Relaxed structures from a DFT study of Fe on Ga's site in Ga2O3 (C2/m); on the Ga site with 6 O at a mean 2.00 Å

They can include metastable forms, forms that only their symmetry keeps from distorting, and reference structures, such as a clean host or a free molecule. Many lattices were held, and may come from another functional. Learned potentials proposed many of the starting structures, and made any amorphous part.

A supercell with the defect (1 Fe, 67 Ga and 102 O atoms, charge +1, net moment 2 μB), relaxed in HSE06:
170
Lattice="-3.3507 -4.5598 -11.2842 -1.3888 -12.1593 5.641 -10.8679 6.0797 -5.6454" pbc="T T T"
Ga -13.524 1.519 -15.269
O -13.074 -4.555 -13.486
O -13.067 -1.52 -13.491
O -13.071 1.517 -13.493
Ga -10.173 -3.036 -12.946
Ga -10.172 -0.001 -12.949
O -9.181 -1.516 -12.659
O -9.191 -4.558 -12.646
Ga -13.41 -6.075 -12.329
Ga -13.404 -3.036 -12.33
Ga -13.405 -0.002 -12.335
O -11.509 0.004 -11.652
O -11.517 -6.076 -11.639
O -5.39 -4.564 -11.649
O -11.509 -3.042 -11.644
O -13.575 -7.597 -10.916
O -7.445 -6.086 -10.919
O -13.569 -4.559 -10.917
O -7.44 -3.04 -10.925
O -13.564 -1.52 -10.923
Ga -5.55 -6.081 -10.254
Ga -11.672 -10.632 -10.237
Ga -11.689 -7.597 -10.243
Ga -11.673 -4.562 -10.234
Ga -5.561 -3.047 -10.234
Ga -11.671 -1.524 -10.239
Ga -11.675 1.515 -10.242
O -9.777 -7.599 -9.913
O -3.644 -6.082 -9.91
O -9.753 -4.576 -9.876
O -9.759 -1.524 -9.911
O -9.753 1.524 -9.926
Ga -8.775 -9.097 -9.625
Ga -8.775 -6.101 -9.623
Ga -8.771 -3.044 -9.622
Ga -8.778 -0.002 -9.619
O -12.01 -12.15 -9.083
O -12 -9.106 -9.065
O -5.915 -7.602 -9.101
O -12 -6.09 -9.063
O -5.916 -4.574 -9.075
O -12.011 -3.045 -9.079
O -5.903 -1.526 -9.077
O -12.008 -0.002 -9.082
O -12.014 3.035 -9.088
O -8.313 -12.145 -7.852
O -8.368 -9.029 -7.801
O -8.369 -6.169 -7.799
O -8.314 -3.054 -7.845
O -8.319 -0.001 -7.847
Ga -5.439 -13.678 -7.306
Ga -5.436 -10.637 -7.308
Ga -11.545 -9.127 -7.299
Ga -5.443 -7.6 -7.345
Ga -11.546 -6.071 -7.297
Ga -5.438 -4.563 -7.306
Ga -11.562 -3.037 -7.305
Ga -5.441 -1.524 -7.303
Ga -11.557 0 -7.306
Ga -11.56 3.04 -7.311
O -4.456 -12.155 -7.01
O -10.562 -10.64 -7.016
O -4.465 -9.108 -7.006
O -10.489 -7.599 -6.984
O -4.465 -6.092 -7.007
O -10.563 -4.558 -7.011
O -4.456 -3.046 -7.012
O -10.57 -1.522 -7.013
O -10.571 1.522 -7.02
O -10.573 4.562 -7.023
Ga -8.661 -13.682 -6.699
Ga -8.666 -10.652 -6.682
Ga -8.668 -4.548 -6.677
Ga -2.538 -3.04 -6.695
Ga -8.662 -1.518 -6.69
Ga -8.662 1.522 -6.689
Fe -8.673 -7.599 -6.635
O -6.87 -7.599 -6.083
O -6.78 -13.674 -6.008
O -6.789 -10.611 -6.012
O -12.888 -9.108 -6.019
O -12.889 -6.095 -6.018
O -6.789 -4.588 -6.008
O -6.78 -1.528 -6.002
O -6.777 1.522 -6.006
O -8.828 -12.145 -5.281
O -8.842 -9.059 -5.322
O -8.842 -6.139 -5.32
O -2.697 -4.559 -5.282
O -8.83 -3.054 -5.273
O -2.704 -1.524 -5.282
O -8.829 0 -5.277
O -8.827 3.046 -5.282
Ga -6.947 -12.172 -4.592
Ga -6.936 -9.14 -4.585
Ga -13.081 -7.6 -4.598
Ga -6.934 -6.059 -4.583
Ga -6.945 -3.028 -4.587
Ga -6.943 0.006 -4.59
Ga -6.935 3.044 -4.596
O -5.04 -15.203 -4.271
O -5.042 -12.154 -4.273
O -5.035 -9.113 -4.289
O -11.163 -7.599 -4.286
O -5.033 -6.087 -4.288
O -11.146 -4.563 -4.283
O -5.036 -3.047 -4.271
O -11.16 -1.517 -4.268
O -5.031 -0.001 -4.273
O -11.159 1.522 -4.27
Ga -4.057 -13.679 -3.983
Ga -4.046 -10.639 -3.984
Ga -10.181 -9.11 -3.976
Ga -4.034 -7.601 -3.983
Ga -10.183 -6.088 -3.975
Ga -4.04 -4.562 -3.987
Ga -10.173 -3.036 -3.973
Ga -4.048 -1.523 -3.985
Ga -10.169 0.002 -3.98
Ga -10.166 3.04 -3.984
O -7.272 -7.599 -3.467
O -7.307 -10.638 -3.443
O -7.304 -4.562 -3.439
O -7.287 -1.515 -3.431
O -7.28 1.527 -3.436
O -3.595 -13.681 -2.211
O -3.587 -10.641 -2.212
O -9.701 -9.114 -2.214
O -3.586 -7.603 -2.211
O -9.704 -6.08 -2.212
O -3.592 -4.567 -2.211
O -9.715 -3.037 -2.2
O -3.59 -1.522 -2.21
O -3.582 1.52 -2.211
Ga -6.832 -10.642 -1.664
Ga -6.828 -7.602 -1.675
Ga -6.832 -4.56 -1.66
Ga -6.827 -1.517 -1.657
O -5.844 -12.161 -1.382
O -5.841 -9.122 -1.393
O -5.844 -6.082 -1.381
O -11.968 -4.559 -1.378
O -5.843 -3.042 -1.375
Ga -3.928 -12.161 -1.056
Ga -3.926 -9.124 -1.052
Ga -3.929 -6.085 -1.052
Ga -3.928 -3.043 -1.058
Ga -3.929 0 -1.054
Ga -10.051 -7.597 -1.043
Ga -10.059 -4.559 -1.046
O -2.034 -9.125 -0.365
O -8.158 -7.592 -0.368
O -2.035 -6.08 -0.366
O -8.167 -4.559 -0.357
O -2.038 -3.042 -0.375
O -4.086 -10.647 0.355
O -4.089 -7.601 0.355
O -10.216 -6.073 0.365
O -4.093 -4.56 0.363
Ga -2.2 -10.637 1.045
Ga -2.203 -7.597 1.047
Ga -2.197 -4.563 1.029
O -6.409 -9.116 1.365
O -6.401 -6.063 1.399
Ga -5.428 -10.641 1.654
Ga -5.423 -7.597 1.656
O -2.538 -12.157 2.2
O -2.54 -9.119 2.203
O -2.561 -6.071 2.207
Ga -2.088 -12.159 3.978
